Relaxed crystal structures

NH2Cl (Cmc21), relaxed in r2SCAN+D4:
{"group": "Cmc2_1", "cell": {"a": 6.177, "b": 4.559, "c": 6.843}, "sites": [["N", "4a", 0, 0.3382, 0], ["Cl", "4a", 0, 0.0792, 0.1903], ["H", "8b", 0.1313, 0.4664, 0.0294]]}

NH3Cl2 (R3m), relaxed in r2SCAN+D4:
{"group": "R3m", "cell": {"a": 5.819, "c": 7.504}, "sites": [["N", "3a", 0, 0, 0], ["Cl", "3a", 0, 0, 0.2393], ["Cl", "3a", 0, 0, 0.5991], ["H", "9b", -0.0975, 0.0975, -0.0424]]}

NH2Cl3 (P21/m), relaxed in r2SCAN+D4:
{"group": "P2_1/m", "cell": {"a": 8.045, "b": 5.951, "c": 3.993, "beta": 89.95}, "sites": [["N", "2e", 0.7695, 0.25, 0.9457], ["Cl", "2e", -0.0239, 0.25, 0.203], ["Cl", "2e", 0.2429, 0.25, 0.4593], ["Cl", "2e", 0.5816, 0.25, 0.158], ["H", "4f", 0.7737, 0.1064, 0.8013]]}

NHCl4 (P21/m), relaxed in r2SCAN+D4:
{"group": "P2_1/m", "cell": {"a": 5.532, "b": 9.094, "c": 5.391, "beta": 79.64}, "sites": [["N", "2e", 0.7249, 0.25, -0.0938], ["Cl", "2e", 0.0073, 0.25, 0.1163], ["Cl", "2e", 0.2898, 0.25, 0.3674], ["H", "2e", 0.5699, 0.25, 0.0478], ["Cl", "4f", 0.7146, 0.0893, 0.7371]]}

NCl5 (R3m), relaxed in r2SCAN+D3:
{"group": "R3m", "cell": {"a": 7.897, "c": 8.506}, "sites": [["N", "3a", 0, 0, 0], ["Cl", "3a", 0, 0, 0.2687], ["Cl", "3a", 0, 0, 0.516], ["Cl", "9b", -0.1213, 0.1213, -0.0678]]}

NCl5 (R3m), relaxed in r2SCAN+D4:
{"group": "R3m", "cell": {"a": 7.919, "c": 8.521}, "sites": [["N", "3a", 0, 0, 0], ["Cl", "3a", 0, 0, 0.2695], ["Cl", "3a", 0, 0, 0.5159], ["Cl", "9b", -0.1209, 0.1209, -0.0679]]}

NBr3Cl2 (R3m), relaxed in r2SCAN+D3:
{"group": "R3m", "cell": {"a": 7.445, "c": 9.959}, "sites": [["N", "3a", 0, 0, 0], ["Cl", "3a", 0, 0, 0.1739], ["Cl", "3a", 0, 0, 0.4927], ["Br", "9b", -0.1466, 0.1466, -0.0707]]}

NBrCl4 (R3m), relaxed in r2SCAN+D4:
{"group": "R3m", "cell": {"a": 7.854, "c": 8.755}, "sites": [["N", "3a", 0, 0, 0], ["Br", "3a", 0, 0, 0.2627], ["Cl", "3a", 0, 0, 0.523], ["Cl", "9b", 0.211, 0.789, 0.6008]]}

NHCl4 (P-1), relaxed in r2SCAN+D3:
{"group": "P-1", "cell": {"a": 7.251, "b": 5.895, "c": 8.63, "alpha": 85.2, "beta": 68.5, "gamma": 52.6}, "sites": [["N", "2i", 0.8701, -0.0659, 0.7929], ["Cl", "2i", 0.7319, 0.0222, 1.0667], ["Cl", "2i", 0.6324, 0.1162, 0.3368], ["H", "2i", 0.0336, -0.0865, 0.7536], ["Cl", "2i", 0.677, 0.2301, 0.7135], ["Cl", "2i", 0.9694, 0.6055, 0.7061]]}

NHCl4 (P-1), relaxed in r2SCAN+D4:
{"group": "P-1", "cell": {"a": 7.281, "b": 5.919, "c": 8.647, "alpha": 85.22, "beta": 68.49, "gamma": 52.51}, "sites": [["N", "2i", 0.8703, -0.0654, 0.7928], ["Cl", "2i", 0.7324, 0.0222, 0.0669], ["Cl", "2i", 0.6331, 0.1155, 0.3362], ["H", "2i", 0.0334, -0.0864, 0.7534], ["Cl", "2i", 0.6776, 0.2299, 0.7138], ["Cl", "2i", 0.9691, 0.6073, 0.7058]]}

NHCl4 (C2/m), relaxed in r2SCAN+D3:
{"group": "C2/m", "cell": {"a": 8.406, "b": 9.496, "c": 7.209, "beta": 71.26}, "sites": [["N", "4i", 0.7765, 0, 0.8328], ["Cl", "4i", 0.0622, 0, 0.7431], ["Cl", "4i", 0.3256, 0, 0.693], ["H", "4i", 0.7377, 0, -0.0159], ["Cl", "8j", 0.6928, 0.1525, 0.7703]]}

NHCl4 (P-1), relaxed in r2SCAN+D4:
{"group": "P-1", "cell": {"a": 9.257, "b": 5.642, "c": 7.281, "alpha": 66.98, "beta": 64.46, "gamma": 52.2}, "sites": [["N", "2i", 0.8068, -0.0234, 0.853], ["Cl", "2i", 0.0648, -0.0174, 0.7408], ["Cl", "2i", 0.3164, -0.0073, 0.6586], ["H", "2i", 0.7683, -0.0384, 1.0112], ["Cl", "2i", 0.6203, 0.3187, 0.7661], ["Cl", "2i", 0.8459, 0.6561, 0.8144]]}

NHCl4 (P-1), relaxed in r2SCAN+rVV10:
{"group": "P-1", "cell": {"a": 9.172, "b": 5.581, "c": 7.166, "alpha": 66.79, "beta": 64.43, "gamma": 52.28}, "sites": [["N", "2i", 0.8036, -0.0234, 0.8526], ["Cl", "2i", 0.0601, -0.0154, 0.7394], ["Cl", "2i", 0.3152, -0.0025, 0.6563], ["H", "2i", 0.7655, -0.0386, 0.0138], ["Cl", "2i", 0.6156, 0.3226, 0.7637], ["Cl", "2i", 0.8443, 0.6511, 0.8145]]}
